Relaxed surfaces of PdV2O6 (P-1)

Miller indices refer to the conventional cell with roughly a = 4.9 Å, b = 3.6 Å, c = 6.6 Å, alpha = 94.0°, beta = 110.7°, gamma = 72.5°. A slab's termination, or an adsorbate's site, needn't be the most stable one. Unless it was free, the lattice is the bulk crystal's, which may come from another functional.

A (010) slab (24 O, 4 Pd and 8 V atoms), relaxed in r2SCAN:
36
Lattice="4.9087 0 0 -2.2474 6.1897 0 0 0 26.9086" pbc="T T F"
O 1.275 2.733 7.308
O 0.898 5.419 7.467
V 0.194 4.012 7.981
O -1.507 4.356 8.103
Pd 4.784 0 8.223
O 3.812 1.75 8.269
V 2.261 2.253 8.759
O 1.462 0.836 9.096
O 0.842 3.687 9.545
O 2.763 2.752 10.614
O 2.164 5.467 11.041
V 1.369 4.053 11.353
O 0.282 1.874 11.702
Pd 1.154 0.078 11.76
O -0.225 4.475 11.845
V 3.597 2.295 12.175
O 2.812 0.872 12.472
O 2.189 3.567 12.879
O -0.837 2.698 14.03
O -1.46 5.393 14.437
V 2.664 3.969 14.733
O 1.577 1.79 15.064
Pd 0.199 6.186 15.149
O 1.07 4.39 15.206
V -0.016 2.211 15.555
O 4.097 0.797 15.867
O 3.498 3.512 16.295
O 0.51 2.577 17.363
O -0.109 5.428 17.813
V -0.909 4.011 18.15
O 2.449 4.514 18.64
Pd 3.725 0.075 18.685
O 2.86 1.908 18.805
V 1.159 2.253 18.928
O 0.454 0.845 19.442
O 0.077 3.531 19.6

A (111) slab (24 O, 4 Pd and 8 V atoms), relaxed in r2SCAN:
36
Lattice="5.0294 0 0 -0.2784 7.8326 0 0 0 24.0183" pbc="T T F"
O 0.621 0.034 6.891
O 3.863 2.382 7.169
O 3.934 5.388 7.244
Pd 2.625 3.909 7.698
V 0.052 1.424 7.81
O 1.425 5.473 8.046
V 0.011 6.352 8.012
O 1.291 2.511 8.449
O 4.473 0.315 8.97
O 4.507 5.97 9.794
O 2.155 0.305 10.04
O 3.616 3.443 9.992
Pd 1.54 2.119 10.495
V 3.306 7.359 10.509
V 4.272 4.5 10.997
O 0.828 3.874 11.175
O 2.74 5.915 11.412
O 4.413 0.373 11.66
O 2.026 1.659 12.358
O 3.42 3.949 12.607
O 0.303 5.99 12.843
V 1.888 5.364 13.022
V 2.855 2.505 13.509
Pd 4.621 7.745 13.523
O 4.284 1.727 13.979
O 2.544 6.422 14.026
O 1.654 3.894 14.225
O 1.966 1.717 15.048
O -0.16 7.354 15.569
V 1.12 3.513 16.006
O 4.736 4.391 15.972
V 1.357 0.608 16.208
Pd 3.536 5.955 16.321
O 2.226 4.477 16.774
O 2.298 7.483 16.85
O 0.788 1.998 17.127

A (100) slab (36 O, 6 Pd and 12 V atoms), relaxed in r2SCAN with the first 24 atoms held:
54
Lattice="7.1594 0 0 2.9156 6.5892 0 0 0 27.6869" pbc="T T F"
O 7.652 2.233 11.447
O 9.11 5.527 11.447
Pd 2.176 1.189 11.656
Pd 3.634 4.484 11.656
O 3.859 0.145 11.864
O 5.317 3.44 11.864
O 1.36 0.129 13.126
O 2.818 3.423 13.126
V 6.163 3.036 13.3
V 7.62 6.331 13.3
O 5.902 1.2 13.361
O 7.36 4.495 13.361
O 7.785 2.367 14.326
O 9.243 5.662 14.326
V 0.365 0.531 14.387
V 1.823 3.825 14.387
O 3.71 0.144 14.561
O 5.168 3.439 14.561
O 1.211 0.127 15.822
O 2.669 3.422 15.822
Pd 4.352 2.378 16.031
Pd 5.81 5.673 16.031
O 6.035 1.334 16.24
O 7.493 4.629 16.24
O 5.003 5.536 7.425
O 2.777 1.721 7.669
Pd 1.144 0.539 8.033
O 9.532 5.995 8.728
O 7.538 2.123 8.761
O 5.065 3.288 8.849
V 3.857 1.861 8.964
V 5.533 5.08 8.973
O 6.787 6.585 9.052
O 7.148 4.449 9.802
V 8.412 6.043 9.939
O 5.493 1.274 10.14
V 6.739 2.66 10.081
O 2.921 2.34 10.243
O 4.491 5.525 10.209
O 3.607 1.227 17.444
O 1.035 2.293 17.547
O 4.953 4.631 17.478
V 6.949 0.907 17.606
V 8.191 4.113 17.748
O 9.455 5.708 17.885
O 2.656 3.571 18.635
V 2.671 1.707 18.723
V 3.91 5.076 18.714
O 1.462 0.279 18.838
O 6.149 1.444 18.926
O 7.071 4.162 18.959
Pd 5.384 3.028 19.654
O 3.751 1.846 20.018
O 4.44 4.62 20.262

A (011) slab (48 O, 8 Pd and 16 V atoms), relaxed in r2SCAN:
72
Lattice="7.1888 0 0 -1.9957 9.6124 0 0 0 26.5087" pbc="T T F"
O 1.096 8.919 7.643
O 1.948 4.198 7.65
O 0.128 6.335 8.017
O 1.751 1.39 8.067
Pd -0.059 0.67 8.3
O -0.318 2.752 8.339
O -1.509 8.366 8.298
V 1.291 2.929 8.748
V 0.053 7.781 8.67
V 3.625 0.523 8.807
V 2.682 5.327 8.85
O 5.312 0.078 8.971
O 3.699 2.274 9.05
O 4.268 4.918 9.043
O 2.519 7.008 9.166
Pd 4.982 3.365 10.063
O 1.79 4.423 10.05
O 0.825 9.397 10.098
Pd 3.846 8.129 10.152
O 0.922 2.314 10.629
O -0.22 7.245 10.56
O -0.929 4.562 11.038
O 5.153 9.324 11.125
O 5.571 1.846 11.223
O 4.502 6.589 11.258
V -0.147 1.299 11.74
V -1.161 6.117 11.697
V 0.343 8.665 11.83
V 1.363 3.845 11.859
O 1.883 8.184 12.2
O 2.887 3.353 12.258
O 1.149 5.462 12.407
O 2.086 0.619 12.491
O 0.379 2.87 12.99
O -0.596 7.618 12.953
Pd 2.529 6.622 13.226
Pd 3.496 1.782 13.283
O 5.645 5.534 13.519
O 6.621 0.786 13.556
O 3.938 7.785 14.018
O 4.875 2.942 14.101
O 4.141 0.22 14.309
O 3.137 5.051 14.251
V 4.662 4.559 14.649
V 3.686 9.351 14.679
V -0.003 2.286 14.812
V -1.017 7.105 14.769
O 1.522 1.815 15.25
O 0.453 6.558 15.286
O -1.124 8.693 15.384
O -0.236 3.842 15.471
O 6.244 1.159 15.948
O 5.102 6.09 15.88
Pd 2.179 0.275 16.357
Pd 1.042 5.039 16.445
O 3.204 8.62 16.411
O 4.235 3.981 16.458
O 3.506 1.396 17.343
O 1.757 3.486 17.465
O 2.326 6.13 17.459
O 0.713 8.326 17.538
V 3.343 3.077 17.659
V 2.4 7.881 17.702
V 5.971 0.623 17.839
V 4.734 5.475 17.761
O 0.345 0.038 18.211
O -0.846 5.652 18.17
Pd -1.105 7.734 18.208
O 4.274 7.014 18.441
O 5.897 2.068 18.492
O 4.077 4.206 18.858
O 2.933 9.097 18.865
